Relaxed crystal structures

Ca4Ti3VN8 (P4mm), relaxed in r2SCAN:
{"group": "P4mm", "cell": {"a": 5.335, "c": 7.449}, "sites": [["V", "1a", 0, 0, 0.597], ["Ti", "1b", 0.5, 0.5, 0.5928], ["Ti", "2c", 0.5, 0, 0.4113], ["N", "4d", 0.248, 0.248, 0.5048], ["N", "1a", 0, 0, 0.831], ["N", "1b", 0.5, 0.5, 0.8386], ["N", "2c", 0.5, 0, 0.1634], ["Ca", "2c", 0.5, 0, 0.846], ["Ca", "1a", 0, 0, 0.1553], ["Ca", "1b", 0.5, 0.5, 0.1509]]}

La9Cr2Ti4N18 (C2/m), relaxed in r2SCAN:
{"group": "C2/m", "cell": {"a": 20.45, "b": 11.633, "c": 4.033, "beta": 100.51}, "sites": [["La", "2a", 0, 0, 0], ["La", "4g", 0, 0.3387, 0], ["La", "4i", 0.1769, 0, 0.1742], ["La", "8j", 0.1812, 0.3319, 0.1964], ["Cr", "4i", 0.3922, 0, 0.3445], ["Ti", "8j", 0.101, 0.1688, 0.6034], ["N", "4i", 0.0849, 0, 0.5811], ["N", "4i", 0.3048, 0, 0.3122], ["N", "4i", 0.4064, 0, 0.9424], ["N", "8j", 0.083, 0.3501, 0.5629], ["N", "8j", 0.0837, 0.1742, 0.0812], ["N", "8j", 0.1943, 0.171, 0.6878]]}

Mg2TiVN4 (I-4m2), relaxed in PBEsol:
{"group": "I-4m2", "cell": {"a": 4.181, "c": 8.461}, "sites": [["V", "2a", 0, 0, 0], ["Mg", "2b", 0, 0, 0.5], ["Ti", "2c", 0, 0.5, 0.25], ["Mg", "2d", 0, 0.5, 0.75], ["N", "4e", 0, 0, 0.237], ["N", "4f", 0, 0.5, 0.4917]]}

NaSr7Ti4V4N16 (Cm), relaxed in r2SCAN:
{"group": "Cm", "cell": {"a": 7.674, "b": 7.683, "c": 15.232, "beta": 90.9}, "sites": [["Na", "2a", 0, 0, 0], ["Sr", "2a", 0.0182, 0, 0.5008], ["Sr", "2a", 0.5031, 0, 0.9932], ["Sr", "2a", 0.5185, 0, 0.4993], ["Sr", "4b", 0.2579, 0.2497, 0.1555], ["Sr", "4b", 0.2737, 0.2497, 0.6684], ["Ti", "2a", 0.0118, 0, 0.2866], ["Ti", "2a", 0.512, 0, 0.2862], ["Ti", "4b", 0.2647, 0.2499, 0.3755], ["V", "2a", 0.0253, 0, 0.7914], ["V", "2a", 0.5226, 0, 0.7847], ["V", "4b", 0.2518, 0.2522, 0.874], ["N", "2a", 0.008, 0, 0.1683], ["N", "2a", 0.0207, 0, 0.6773], ["N", "2a", 0.264, 0, 0.3322], ["N", "2a", 0.2691, 0, 0.8251], ["N", "2a", 0.5085, 0, 0.1655], ["N", "2a", 0.5226, 0, 0.6708], ["N", "2a", 0.7627, 0, 0.3326], ["N", "2a", 0.7682, 0, 0.8309], ["N", "4b", 0.0073, 0.2494, 0.8254], ["N", "4b", 0.0133, 0.2507, 0.332], ["N", "4b", 0.2555, 0.2492, 0.9854], ["N", "4b", 0.2685, 0.2498, 0.4964]]}

NaSr7Ti4V4N16 (Cm), no spin, relaxed in r2SCAN:
{"group": "Cm", "cell": {"a": 7.784, "b": 7.567, "c": 15.205, "beta": 91.9}, "sites": [["Na", "2a", -0.0116, 0, -0.0006], ["Sr", "2a", 0.0248, 0, 0.5004], ["Sr", "2a", 0.4894, 0, 0.9934], ["Sr", "2a", 0.5227, 0, 0.4995], ["Sr", "4b", 0.2517, 0.2506, 0.1557], ["Sr", "4b", 0.2847, 0.2522, 0.6682], ["Ti", "2a", 0.0105, 0, 0.2866], ["Ti", "2a", 0.5098, 0, 0.2863], ["Ti", "4b", 0.2659, 0.2504, 0.3753], ["V", "2a", 0.0327, 0, 0.792], ["V", "2a", 0.5328, 0, 0.788], ["V", "4b", 0.2431, 0.2505, 0.8729], ["N", "2a", 0.0036, 0, 0.1677], ["N", "2a", 0.0357, 0, 0.6778], ["N", "2a", 0.2634, 0, 0.3285], ["N", "2a", 0.274, 0, 0.8356], ["N", "2a", 0.5012, 0, 0.1652], ["N", "2a", 0.5278, 0, 0.6738], ["N", "2a", 0.7622, 0, 0.3269], ["N", "2a", 0.7722, 0, 0.826], ["N", "4b", 0.0031, 0.2526, 0.8251], ["N", "4b", 0.0133, 0.2507, 0.3365], ["N", "4b", 0.2461, 0.2546, 0.984], ["N", "4b", 0.2738, 0.2512, 0.4969]]}

NaTiVN3 (Pc), relaxed in r2SCAN:
{"group": "Pc", "cell": {"a": 7.995, "b": 3.019, "c": 5.19, "beta": 90.46}, "sites": [["Na", "2a", 0, 0.2415, 0], ["Ti", "2a", 0.3369, 0.2658, 0.6797], ["V", "2a", 0.6623, 0.3331, 0.3072], ["N", "2a", 0.218, 0.2543, 0.3349], ["N", "2a", 0.5029, 0.2805, 0.0012], ["N", "2a", 0.7833, 0.2488, 0.6663]]}

NaTi2VN4 (R-3m), relaxed in PBEsol:
{"group": "R-3m", "cell": {"a": 2.965, "c": 31.123}, "sites": [["Na", "3a", 0, 0, 0], ["V", "3b", 0, 0, 0.5], ["Ti", "6c", 0, 0, 0.2462], ["N", "6c", 0, 0, 0.1297], ["N", "6c", 0, 0, 0.3894]]}

NaSc2Ti2VN6 (P-3m1), relaxed in PBEsol:
{"group": "P-3m1", "cell": {"a": 3.029, "c": 15.478}, "sites": [["Na", "1a", 0, 0, 0], ["N", "2d", "1/3", "2/3", 0.1131], ["Ti", "2d", "1/3", "2/3", 0.827], ["N", "2c", 0, 0, 0.2582], ["Sc", "2d", "1/3", "2/3", 0.3419], ["N", "2d", "1/3", "2/3", 0.5732], ["V", "1b", 0, 0, 0.5]]}

NaSc5Ti2VN9 (P3m1), relaxed in r2SCAN:
{"group": "P3m1", "cell": {"a": 3.102, "c": 23.343}, "sites": [["Na", "1a", 0, 0, -0.0003], ["N", "1b", "1/3", "2/3", 0.075], ["Ti", "1c", "2/3", "1/3", 0.1135], ["N", "1a", 0, 0, 0.1706], ["Sc", "1b", "1/3", "2/3", 0.2256], ["N", "1c", "2/3", "1/3", 0.282], ["Sc", "1a", 0, 0, 0.3381], ["N", "1b", "1/3", "2/3", 0.3938], ["V", "1c", "2/3", "1/3", 0.4436], ["N", "1a", 0, 0, 0.4933], ["Sc", "1b", "1/3", "2/3", 0.5491], ["N", "1c", "2/3", "1/3", 0.6051], ["Sc", "1a", 0, 0, 0.6613], ["N", "1b", "1/3", "2/3", 0.7175], ["Sc", "1c", "2/3", "1/3", 0.7738], ["N", "1a", 0, 0, 0.8289], ["Ti", "1b", "1/3", "2/3", 0.8859], ["N", "1c", "2/3", "1/3", 0.9245]]}
